Relaxed structures: amorphous SiO2/HfO2 with an oxide layer of 50% Ga and 50% Ge

Each slab has the added oxide between SiO2 below and HfO2 above. Learned potentials melted, quenched and relaxed it. DFT then relaxed only its middle, for up to 12 steps.

A slab (Ga4Ge4Hf24O110Si24), relaxed in r2SCAN:
166
Lattice="10.5 0 0 0 10.5 0 0 0 29" pbc="T T F"
O 9.397 2.346 5.331
O 8.346 4.826 5.338
O 0.727 4.237 5.364
Si 9.644 3.925 5.733
O 1.41 1.772 5.8
O 10.32 10.194 5.822
O 6.551 6.678 5.944
O 3.377 3.662 6.008
Si 10.37 1.303 6.117
Si 1.814 3.294 6.211
O 2.364 9.515 6.326
Si 7.235 5.285 6.454
O 4.699 8.564 6.55
O 6.019 4.172 6.599
Si 0.819 9.331 6.776
O 4.219 6.012 6.869
Si 5.361 7.169 6.936
Si 4.443 4.417 6.992
O 0.429 7.787 7.105
O 9.6 4.135 7.319
Si 3.451 9.07 7.454
O 9.992 1.498 7.698
O 1.483 3.366 7.809
O 7.773 5.666 7.964
O 2.749 7.837 8.291
O 0.869 9.965 8.276
Si 0.24 4.218 8.438
O 4.112 3.984 8.517
O 0.948 5.666 8.549
Si 1.226 7.245 8.453
O 5.928 7.349 8.464
O 4.053 10.207 8.457
Si 10.428 0.563 8.952
Si 7.104 6.514 9.147
O 9.046 10.417 9.46
O 9.871 3.765 9.745
O 6.393 0.329 9.753
O 0.676 7.874 9.85
O 8.063 7.582 9.881
Si 4.841 10.307 9.877
Si 3.607 4.067 10.046
O 0.775 1.223 10.18
O 6.554 5.452 10.238
O 2.087 3.482 10.275
Si 7.857 0.351 10.46
O 3.534 5.596 10.566
O 3.948 0.872 10.658
O 4.798 9.001 10.837
O 8.27 1.858 10.98
Si 9.201 3.211 11.132
O 4.553 3.252 11.07
Si 1.369 2.357 11.205
Si 8.173 8.038 11.446
Si 0.634 7.766 11.453
O 7.875 9.643 11.582
O 8.311 4.37 11.837
Si 7.043 5.384 11.775
Si 4.129 1.9 11.877
O 1.417 6.442 11.898
O 0.043 2.876 12.014
Si 2.964 6.045 12.014
O 9.635 7.69 11.959
O 1.237 9.037 12.226
O 7.293 6.928 12.263
O 2.519 2.047 12.353
Si 4.487 8.788 12.435
O 3.837 7.313 12.483
O 5.837 4.917 12.742
O 5.213 1.556 12.992
O 3.008 4.875 13.127
O 3.475 9.887 13.159
O 5.814 9.054 13.3
Ge 1.901 9.437 13.791
Ga 5.835 0.196 14.064
Ge 5.55 5.564 14.305
O 0.799 0.198 14.407
O 7.647 0.339 14.661
Hf 2.791 3.872 14.789
Ga 9.526 10.098 14.83
O 4.65 6.952 14.876
O 9.161 8.383 14.879
O 2.091 8.365 15.131
O 4.782 4.221 15.232
O 3.082 1.891 15.265
O 6.978 5.644 15.266
O 9.854 5.543 15.542
O 5.338 0.568 15.81
O 9.58 1.159 15.94
O 1.123 3.423 15.856
O 2.507 5.506 16.011
Hf 8.52 6.84 15.977
Ge 7.819 1.225 16.204
O 7.328 2.835 16.259
Hf 1.137 1.427 16.352
Si 4.156 1.441 16.443
Ge 3.841 6.613 16.386
Ga 0.692 5.274 16.675
Hf 6.18 4.256 16.972
Ga 1.699 8.555 16.976
O 0.689 10.075 17.169
O 0.512 7.17 17.313
O 4.7 2.653 17.399
O 3.445 7.932 17.436
O 7.877 8.132 17.42
O 3.076 0.828 17.497
O 7.78 5.473 17.582
O 4.852 5.832 17.606
O 7.633 0.525 17.842
O 0.566 1.893 18.248
O 0.624 4.943 18.483
O 6.536 3.588 18.893
Hf 7.691 9.163 18.956
O 1.746 8.75 19.128
Hf 0.556 10.346 19.222
O 5.785 8.633 19.339
Hf 3.859 1.896 19.361
Hf 0.624 7.063 19.383
Hf 4.405 7.213 19.388
O 9.675 8.787 19.424
Hf 7.638 1.979 19.471
Hf 7.751 5.163 19.492
Hf 0.679 3.335 19.6
O 2.668 3.389 19.561
O 9.018 3.502 19.667
O 5.821 1.137 19.931
O 2.317 0.755 20.004
O 9.244 0.763 19.968
O 5.905 6.008 19.997
O 9.364 6.183 20.029
O 2.49 6.373 19.958
O 0.612 2.201 21.586
O 4.118 2.198 21.584
O 7.618 2.199 21.584
O 4.118 7.449 21.596
O 0.611 7.453 21.598
O 7.619 7.451 21.597
O 0.621 4.926 21.791
O 4.12 4.924 21.787
O 7.622 4.925 21.789
O 0.619 10.173 21.784
O 4.12 10.171 21.781
O 7.621 10.171 21.784
Hf 2.37 0.787 22.067
Hf 5.871 0.786 22.067
Hf 9.369 0.789 22.07
Hf 2.37 6.039 22.081
Hf 5.872 6.038 22.081
Hf 9.37 6.042 22.084
Hf 4.12 3.449 23.17
Hf 7.621 3.448 23.172
Hf 0.62 3.45 23.173
Hf 0.619 8.706 23.18
Hf 4.12 8.704 23.176
Hf 7.62 8.704 23.178
O 2.369 2.156 23.538
O 5.87 2.155 23.539
O 9.368 2.156 23.544
O 2.374 4.596 23.604
O 5.87 4.595 23.602
O 9.372 4.597 23.605
O 2.367 7.41 23.551
O 5.869 7.409 23.552
O 9.367 7.41 23.559
O 2.371 9.851 23.598
O 5.869 9.851 23.599
O 9.37 9.853 23.601

A slab (Ga4Ge4Hf24O110Si24), relaxed in r2SCAN:
166
Lattice="10.5 0 0 0 10.5 0 0 0 29" pbc="T T F"
O 9.19 0.723 5.272
O 6.332 1.3 5.252
O 3.861 0.31 5.415
O 1.359 10.039 5.498
O 3.289 8.157 5.679
O 3.444 5.372 5.831
Si 7.74 1.018 6.026
Si 10.483 0.13 6.144
Si 4.929 1.329 6.106
Si 2.856 9.693 6.061
O 4.402 2.863 6.186
Si 3.821 6.833 6.458
O 5.456 6.79 6.475
O 7.414 4.981 6.745
O 1.947 3.514 6.831
Si 3.469 4.04 6.781
O 8.003 7.577 6.841
O 7.447 10.14 6.808
O 0.426 1.409 7.014
O 7.867 2.301 7.013
O 9.841 3.925 6.979
O 9.927 9.384 7.017
Si 6.879 6.454 7.17
Si 0.567 2.962 7.405
Si 8.284 3.799 7.441
Si 8.409 9.022 7.446
O 5.157 0.792 7.639
O 3.045 9.826 7.691
O 3.082 6.84 7.936
O 3.98 4.497 8.286
O 5.314 8.679 8.459
Si 4.472 10.071 8.465
O 6.716 6.516 8.789
O 0.556 2.949 9.023
O 8.104 3.951 9.032
O 8.279 9.181 9.038
Si 3.312 5.766 9.072
Si 5.654 7.496 9.573
O 1.831 5.533 9.653
O 9.859 0.774 9.812
O 1.979 0.979 9.851
O 4.408 6.494 10.004
O 4.165 10.206 10.035
Si 0.604 1.754 10.117
Si 8.815 10.094 10.25
Si 8.549 4.205 10.583
O 7.481 0.415 10.758
O 10.031 4.842 10.789
Si 2.947 0.266 10.925
Si 0.984 5.572 11.037
O 6.124 8.094 10.987
O 8.521 2.779 11.371
O 7.412 5.095 11.372
O 9.533 9.222 11.372
O 0.697 2.21 11.718
O 0.692 6.991 11.675
O 3.676 1.373 11.834
O 2.113 9.726 11.841
Si 7.725 1.487 11.922
O 2.123 4.876 12.012
Ga 0.629 8.719 12.002
O 4.841 4.84 12.192
Ga 5.215 8.027 12.539
Si 6.353 5.267 12.562
O 3.621 7.142 12.625
O 6.403 2.042 12.691
Si 3.434 5.543 12.723
O 8.532 0.634 13.031
Si 0.863 2.572 13.284
O 6.427 6.689 13.39
Ga 3.859 1.434 13.541
O 0.036 3.936 13.625
O 4.989 9.521 13.587
O 2.364 2.619 13.949
O 6.77 4.364 13.907
O 0.011 9.117 14.006
Si 6.419 2.756 14.152
Ge 9.597 0.187 14.273
O 0.296 1.414 14.306
O 3.258 5.192 14.282
O 4.896 2.545 14.666
O 0.511 6.593 14.786
O 7.578 2.184 15.092
Ge 0.022 4.911 15.065
O 3.404 0.54 15.169
O 8.334 7.75 15.246
Ge 4.329 9.501 15.212
Ge 10.088 7.971 15.359
Hf 7.018 6.1 15.476
O 3.13 8.322 15.619
O 8.896 4.906 15.71
Hf 3.293 6.346 15.842
O 8.98 10.252 15.814
O 5.202 6.61 15.92
Hf 2.967 2.497 16.005
O 1.355 4.452 16.096
O 5.725 9.639 16.273
Ga 7.985 3.178 16.536
O 6.585 4.43 16.61
O 3.744 4.204 16.782
Hf 7.548 9.207 16.791
O 10.437 8.078 17.093
O 1.562 2.28 17.454
O 7.322 7.317 17.498
O 9.478 2.971 17.585
O 4.144 1.922 17.666
O 2.552 6.358 17.794
O 6.913 2.335 17.967
Hf 5.329 3.731 18.07
Hf 1.921 4.411 18.113
O 8.038 10.16 18.461
O 5.569 5.525 18.91
Hf 0.428 1.601 19.042
Si 9.262 3.839 18.963
O 0.607 10.208 18.952
O 8.143 4.919 19.134
Hf 0.297 8.283 19.051
O 0.267 4.382 19.188
O 3.36 4.546 19.419
Hf 7.204 6.706 19.396
Hf 7.071 1.02 19.455
Hf 3.95 1.236 19.521
Hf 3.815 6.511 19.54
O 5.413 10.477 19.469
O 9.079 2.457 19.924
O 2.051 7.751 19.928
O 9.046 7.755 19.884
O 2.065 2.143 19.957
O 5.383 2.563 19.956
O 5.469 7.69 20.003
O 0.263 1.215 21.623
O 3.759 1.216 21.625
O 7.262 1.215 21.625
O 0.263 6.466 21.628
O 3.76 6.465 21.629
O 7.259 6.467 21.628
O 0.26 3.737 21.816
O 3.761 3.738 21.821
O 7.261 3.738 21.819
O 0.261 8.987 21.819
O 3.764 8.99 21.818
O 7.26 8.987 21.822
Hf 2.01 2.62 22.109
Hf 5.511 2.62 22.109
Hf 9.011 2.619 22.109
Hf 2.012 7.87 22.112
Hf 5.51 7.869 22.115
Hf 9.011 7.869 22.113
Hf 0.261 5.203 23.207
Hf 3.76 5.204 23.21
Hf 7.261 5.204 23.208
Hf 0.262 10.454 23.205
Hf 3.762 10.454 23.206
Hf 7.262 10.453 23.207
O 2.01 1.244 23.581
O 5.512 1.238 23.576
O 9.011 1.239 23.578
O 5.512 4.048 23.638
O 2.008 4.052 23.636
O 9.011 4.05 23.636
O 2.011 6.494 23.584
O 5.508 6.489 23.584
O 9.011 6.49 23.582
O 2.012 9.304 23.635
O 5.51 9.298 23.643
O 9.012 9.3 23.639

A slab (Ga4Ge4Hf24O110Si24), relaxed in r2SCAN:
166
Lattice="10.5 0 0 0 10.5 0 0 0 29" pbc="T T F"
O 3.067 4.83 5.305
O 5.625 4.54 5.425
O 4.667 7.1 5.373
O 2.52 8.545 5.5
O 5.421 1.825 5.685
O 1.335 2.779 5.714
Si 4.436 5.567 5.819
O 0.04 7.7 5.835
O 4.965 9.688 5.817
O 0.708 10.421 5.757
O 9.241 5.176 5.945
Si 4.02 8.399 6.109
O 3.071 0.876 6.206
O 7.597 3.036 6.184
Si 1.106 8.886 6.217
Si 1.522 1.25 6.32
Si 5.995 3.208 6.29
Si 2.011 4.146 6.347
Si 4.64 0.647 6.451
Si 10.241 6.297 6.612
O 1.077 5.396 6.801
Si 8.636 4.002 6.915
O 4.352 5.691 7.439
O 9.753 3.099 7.655
O 2.792 3.655 7.7
O 3.855 8.33 7.739
O 5.402 3.393 7.814
O 1.316 8.785 7.844
O 1.115 1.322 7.865
O 5.012 0.699 8.035
O 9.558 6.74 8.032
O 7.817 4.798 8.071
Si 4.153 4.334 8.299
Si 10.461 2.067 8.673
Si 2.661 8.774 8.761
Si 8.626 5.834 9
O 9.302 1.185 9.438
Si 4.532 0.32 9.509
O 3.047 10.143 9.504
O 3.875 4.947 9.789
O 2.595 7.483 9.776
O 0.71 2.91 9.851
O 9.647 4.985 9.914
O 7.89 6.795 10.055
O 5.6 9.754 10.133
O 4.422 1.717 10.338
Si 3.62 6.423 10.489
O 5.071 7.148 10.578
O 6.938 1.751 10.655
Si 10.309 3.842 10.822
Si 8.529 1.507 10.854
Si 5.627 8.523 11.199
Si 5.563 2.159 11.406
O 9.13 2.897 11.436
Si 8.339 7.295 11.55
O 9.776 8.109 11.57
O 7.094 8.31 11.867
O 8.684 0.366 11.985
O 3.035 6.213 11.985
O 5.613 3.624 12.073
O 0.566 4.507 12.053
O 4.581 8.977 12.364
O 8.509 6.117 12.654
O 5.171 1.302 12.768
Si 0.119 8.476 12.919
O 1.216 9.635 12.92
Ga 10.018 5.321 13.256
O 0.793 6.941 13.392
Si 2.414 6.354 13.454
Ge 4.843 10.255 13.492
Hf 8.325 0.263 13.908
Ga 5.717 3.382 13.875
O 9.457 8.832 14.041
O 7.515 2.163 14.058
O 2.224 4.904 14.12
O 1.716 2.281 14.191
O 6.385 10.01 14.286
Ga 1.633 0.245 14.423
O 3.263 7.281 14.442
O 3.523 10.248 14.627
O 9.708 4.099 14.691
O 10.164 0.781 14.769
O 4.203 3.215 14.815
Si 2.648 3.502 14.829
O 6.722 4.437 15.054
Ge 8.102 3.438 15.164
O 1.375 9.126 15.649
Hf 0.296 2.454 15.862
Hf 3.326 8.487 15.984
O 8.172 10.136 15.976
Hf 9.935 9.156 16.075
Ga 6.377 9.901 16.247
O 1.959 3.612 16.341
O 1.656 1.038 16.379
O 8.727 2.447 16.498
O 5.212 8.581 16.492
O 5.658 1.024 16.715
O 9.517 7.468 16.896
O 2.795 7.13 17.435
O 10.167 10.299 17.816
O 8.908 4.781 17.903
O 3.352 10.249 17.851
O 0.189 2.359 18.045
Hf 2.228 1.532 18.154
Ge 5.524 1.385 18.378
Hf 8.698 1.381 18.381
O 4.094 2.516 18.431
Ge 9.153 6.558 18.351
O 7.277 10.206 18.464
O 0.515 6.015 18.569
O 6.84 2.526 18.709
O 7.37 6.721 18.723
Si 1.932 6.801 18.719
Hf 0.033 4.016 19.371
Hf 7.45 4.456 19.411
O 9.306 8.087 19.538
O 1.832 8.232 19.523
Hf 3.722 9.382 19.549
O 1.934 3.24 19.594
Hf 3.742 4.145 19.636
Hf 7.188 8.601 19.614
Hf 0.171 9.553 19.581
O 5.279 8.214 19.726
O 8.931 2.946 19.799
O 2.643 5.808 19.808
O 1.938 0.343 19.938
O 5.126 0.485 19.886
O 5.529 4.997 19.906
O 9.222 0.375 20.099
O 9.107 5.507 20.152
O 0.287 4.38 21.658
O 3.785 4.378 21.659
O 7.284 4.379 21.657
O 0.286 9.63 21.656
O 3.785 9.628 21.657
O 7.286 9.629 21.655
O 0.287 1.657 21.851
O 3.787 1.656 21.852
O 7.286 1.655 21.85
O 0.287 6.906 21.852
O 3.786 6.904 21.854
O 7.287 6.905 21.85
Hf 2.036 0.543 22.141
Hf 5.536 0.542 22.14
Hf 9.037 0.543 22.139
Hf 2.035 5.792 22.143
Hf 5.536 5.792 22.142
Hf 9.037 5.792 22.142
Hf 0.287 3.128 23.241
Hf 3.787 3.127 23.242
Hf 7.287 3.127 23.241
Hf 0.287 8.379 23.241
Hf 3.788 8.378 23.242
Hf 7.287 8.378 23.238
O 2.034 4.422 23.618
O 5.536 4.423 23.617
O 9.036 4.421 23.614
O 2.034 9.673 23.615
O 5.537 9.673 23.614
O 9.035 9.672 23.612
O 2.037 1.98 23.665
O 5.536 1.982 23.665
O 9.036 1.98 23.664
O 2.036 7.231 23.667
O 5.538 7.233 23.665
O 9.037 7.231 23.666

A slab (Ga4Ge4Hf24O110Si24), relaxed in r2SCAN:
166
Lattice="10.5 0 0 0 10.5 0 0 0 29" pbc="T T F"
O 4.816 9.271 5.332
O 5.303 1.534 5.459
O 7.318 10.379 5.543
O 2.946 6.941 5.556
O 1.127 8.597 5.646
O 5.71 4.229 5.76
Si 5.718 0.02 5.906
O 1.994 0.681 5.976
O 5.503 6.865 6.04
Si 4.252 7.87 6.048
O 0.053 6.23 6.123
Si 1.434 7.113 6.241
O 9.991 10.393 6.25
Si 5.011 2.874 6.341
O 3.381 3.003 6.306
O 7.854 5.862 6.258
O 0.699 2.908 6.416
O 8.59 2.023 6.533
Si 6.28 5.552 6.547
Si 1.025 9.971 6.475
Si 8.499 0.38 6.556
Si 2.096 2.129 6.732
Si 9.253 5.872 7.09
Si 9.8 2.844 7.263
O 5.594 0.103 7.529
O 3.852 8.416 7.515
O 9.397 4.352 7.629
O 5.571 2.79 7.885
O 1.685 7.072 7.861
O 1.512 9.627 8.005
O 8.112 10.235 7.999
O 6.005 5.307 8.148
O 2.183 1.842 8.336
O 9.069 6.907 8.354
Si 2.499 8.381 8.397
O 10.091 1.973 8.6
Si 6.66 10.375 8.711
Si 5.738 3.947 9.024
Si 1.034 2.114 9.439
O 6.209 9.093 9.607
O 6.729 1.039 9.824
O 4.323 4.035 9.878
Si 9.19 7.025 9.922
O 2.858 8.384 9.943
O 1.609 3.444 10.149
O 6.905 3.536 10.106
O 2.426 5.808 10.178
O 10.012 8.386 10.336
O 7.659 7.147 10.455
O 0.733 1.101 10.662
Si 2.897 4.321 10.678
O 9.81 5.793 10.757
Si 7.189 2.126 10.912
Si 6.948 8.518 10.918
Si 2.689 7.157 10.97
O 8.751 1.889 11.373
O 8.078 9.549 11.485
Si 9.528 8.895 11.815
Si 10.181 1.315 11.867
O 3.986 6.92 11.863
O 1.493 7.597 11.988
O 6.294 1.997 12.271
O 2.947 4.258 12.276
O 6.158 8.22 12.273
Si 9.523 5.886 12.367
O 10.277 10.225 12.499
O 8.229 5.034 12.743
O 9.404 7.525 12.726
O 0.303 2.338 12.981
Ge 5.276 6.934 12.981
O 0.266 5.132 13.093
O 5.53 5.249 13.291
O 3.377 9.15 13.393
Ge 2.044 7.993 13.569
Si 5.702 2.014 13.788
Si 0.397 3.725 13.869
O 4.351 2.753 14.045
Ga 3.411 4.287 14.08
Ga 7.113 4.784 14.126
O 5.339 0.496 14.351
O 2.774 6.62 14.368
O 9.052 0.76 14.61
O 0.775 8.539 14.592
O 6.927 2.893 14.653
O 5.409 7.537 14.681
Ge 3.731 10.319 14.668
O 2.198 0.657 14.816
O 1.677 3.813 14.863
Hf 0.323 10.436 14.852
O 9.746 3.592 15.045
Ga 8.509 2.212 15.45
O 7.686 5.99 15.396
O 4.166 4.983 15.732
Ge 6.789 7.364 15.892
Hf 3.789 7.059 16.009
O 3.89 9.245 16.127
O 7.301 8.96 16.31
O 0.067 10.175 16.768
Hf 0.42 3.648 16.941
O 9.257 2.3 17.15
O 5.558 6.773 17.116
O 2.405 3.342 17.48
O 10.099 5.274 17.483
O 2.714 6.179 17.472
Hf 4.002 4.529 17.745
O 2.638 0.615 17.791
O 5.822 1.117 17.773
Hf 4.523 10.091 18.092
Ga 7.502 9.209 18.161
Hf 1.213 9.673 18.232
O 5.935 4.328 18.308
O 8.047 7.462 18.398
O 2.983 8.66 18.61
O 5.798 8.697 18.824
O 0.503 2.825 18.913
O 0.484 7.894 18.865
Hf 9.314 1.673 19.145
Hf 9.607 6.328 19.079
Hf 6.243 6.455 19.102
Hf 2.386 2.003 19.195
Hf 5.903 2.388 19.29
Hf 2.332 6.901 19.313
O 8.231 10.448 19.267
O 4.002 3.172 19.409
O 7.809 2.726 19.621
O 4.218 5.909 19.555
O 0.736 0.387 19.692
O 4.248 0.565 19.794
O 0.899 5.541 19.791
O 7.855 5.483 19.79
O 2.541 1.548 21.347
O 6.037 1.545 21.349
O 9.541 1.544 21.353
O 2.543 6.798 21.355
O 6.039 6.795 21.358
O 9.538 6.794 21.357
O 2.536 4.271 21.549
O 6.037 4.27 21.549
O 9.542 4.267 21.548
O 6.039 9.517 21.547
O 9.538 9.518 21.544
O 2.537 9.523 21.552
Hf 0.787 0.134 21.834
Hf 4.29 0.132 21.835
Hf 7.788 0.133 21.834
Hf 0.788 5.383 21.842
Hf 4.287 5.385 21.842
Hf 7.79 5.384 21.84
Hf 2.538 2.795 22.934
Hf 6.037 2.797 22.932
Hf 9.539 2.798 22.935
Hf 2.538 8.048 22.939
Hf 6.039 8.046 22.939
Hf 9.539 8.05 22.936
O 0.796 1.502 23.307
O 4.29 1.502 23.307
O 7.781 1.505 23.305
O 0.795 6.755 23.311
O 4.289 6.752 23.317
O 7.79 6.754 23.313
O 0.786 3.942 23.367
O 4.284 3.942 23.363
O 7.79 3.944 23.36
O 0.784 9.195 23.361
O 4.29 9.192 23.36
O 7.789 9.196 23.36

A slab (Ga4Ge4Hf24O110Si24), relaxed in r2SCAN:
166
Lattice="10.5 0 0 0 10.5 0 0 0 29" pbc="T T F"
O 3.696 0.195 5.298
O 1.957 2.213 5.335
O 0.95 10.071 5.384
O 6.264 9.827 5.498
O 7.103 7.134 5.671
O 8.821 9.131 5.681
Si 2.177 0.62 5.758
O 6.562 4.452 5.766
O 9.173 5.46 5.761
O 1.336 4.87 5.851
O 0.394 7.495 6.012
O 3.919 3.954 6.11
Si 7.304 8.705 6.126
Si 5.102 0.3 6.154
Si 2.313 3.588 6.201
Si 7.601 5.665 6.208
Si 10.387 9.056 6.168
O 5.554 1.892 6.274
Si 0.138 5.901 6.362
Si 5.445 3.518 6.568
O 2.238 0.575 7.366
O 4.855 10.169 7.638
O 2.057 3.175 7.749
O 6.982 8.707 7.739
O 10.259 9.547 7.711
O 7.612 5.646 7.83
O 0.058 5.784 7.977
O 5.776 3.847 8.158
Si 1.889 1.726 8.433
O 4.657 7.613 8.543
Si 5.565 8.991 8.504
O 0.335 1.472 8.83
Si 6.919 4.729 8.962
Si 10.296 10.442 9.04
O 8.04 3.438 9.162
O 8.742 0.515 9.31
Si 0.108 5.801 9.574
O 2.693 1.538 9.818
Si 8.081 1.938 9.844
O 3.258 5.915 9.88
O 6.511 1.573 10.016
O 0.707 7.225 9.964
Si 3.922 7.373 9.99
O 5.66 9.586 9.991
O 1.041 4.613 10.194
O 2.85 8.578 10.212
O 9.159 5.844 10.296
O 0.473 9.748 10.329
O 6.635 5.328 10.401
Si 1.337 8.45 10.76
Si 5.877 0.405 10.931
Si 2.498 4.903 10.883
O 3.473 3.629 11.093
Si 3.232 2.014 11.269
O 8.754 2.19 11.3
Si 7.957 5.686 11.331
O 4.859 7.402 11.29
O 4.533 1.093 11.551
O 7.401 7.031 12.069
O 6.871 10.467 12.097
O 2.213 5.601 12.317
O 8.287 4.568 12.433
O 1.344 8.115 12.352
Si 5.766 7.021 12.548
O 2.304 1.936 12.596
Si 8.407 2.938 12.664
O 5.334 5.554 13.029
Ga 7.303 9.155 13.193
O 6.973 2.606 13.335
Si 1.629 6.786 13.262
O 9.665 2.58 13.618
O 5.853 8.181 13.65
O 8.887 9.331 13.932
Hf 5.713 3.941 14.043
O 0.234 6.285 13.954
Ga 2.552 2.185 14.344
O 2.666 7.015 14.475
O 4.058 3.179 15.042
Ge 9.932 2.253 15.286
O 2.627 0.698 15.35
O 1.111 2.922 15.513
O 6.576 4.739 15.464
O 10.401 0.551 15.628
Si 10.451 6.303 15.563
Hf 9.347 9.29 15.801
O 9.014 5.751 15.926
O 0.224 7.89 16.039
O 7.59 8.458 16.125
O 8.618 2.782 16.235
Hf 3.106 6.521 16.341
O 1.149 5.504 16.36
O 4.789 7.524 16.403
Ge 1.594 0.905 16.73
Ga 4.274 3.169 16.966
Hf 7.855 4.496 17.036
Ge 6.36 7.675 17.031
O 3.357 4.762 17.403
O 5.996 3.271 17.517
Hf 1.183 3.777 17.656
O 2.062 10.044 17.727
O 0.374 1.8 17.785
O 2.885 2.137 17.756
O 6.742 6.167 17.819
O 9.593 9.668 18.037
O 9.836 4.409 18.099
O 2.589 7.205 18.12
O 9.733 7.259 18.429
O 6.715 8.632 18.535
O 6.494 0.951 18.58
Hf 1.006 8.434 18.572
Ge 8.461 8.432 19.058
O 7.624 4.45 19.338
Hf 6.358 2.772 19.446
O 1.453 4.669 19.429
Hf 2.811 0.63 19.621
Hf 3.289 5.691 19.619
O 4.162 9.719 19.61
Hf 9.89 0.749 19.657
O 4.878 4.46 19.716
Hf 9.994 5.658 19.687
Ga 6.347 5.837 19.774
Hf 6.057 10.159 19.869
O 1.024 9.82 19.963
O 1.047 7.046 20.149
O 4.777 6.987 20.131
O 1.111 1.821 20.203
O 4.637 1.765 20.184
O 8.296 1.974 20.153
O 8.101 6.969 20.161
O 8.287 9.747 20.202
O 2.896 0.59 21.781
O 6.4 0.59 21.782
O 9.899 0.589 21.783
O 2.903 5.841 21.782
O 6.405 5.84 21.778
O 9.9 5.839 21.78
O 2.904 3.117 21.982
O 6.406 3.119 21.979
O 9.903 3.118 21.98
O 2.903 8.369 21.976
O 6.402 8.368 21.973
O 9.903 8.367 21.976
Hf 1.152 2.006 22.267
Hf 4.655 2.007 22.266
Hf 8.153 2.005 22.268
Hf 1.153 7.256 22.263
Hf 4.652 7.256 22.261
Hf 8.152 7.256 22.261
Hf 2.904 4.591 23.368
Hf 6.406 4.595 23.366
Hf 9.903 4.591 23.368
Hf 2.901 9.843 23.366
Hf 6.401 9.84 23.365
Hf 9.901 9.842 23.366
O 1.15 0.637 23.74
O 4.65 0.638 23.738
O 8.151 0.638 23.742
O 1.154 5.887 23.736
O 4.655 5.888 23.735
O 8.153 5.891 23.739
O 1.152 3.445 23.796
O 4.657 3.448 23.792
O 8.154 3.449 23.793
O 1.152 8.697 23.788
O 4.653 8.696 23.789
O 8.15 8.697 23.785
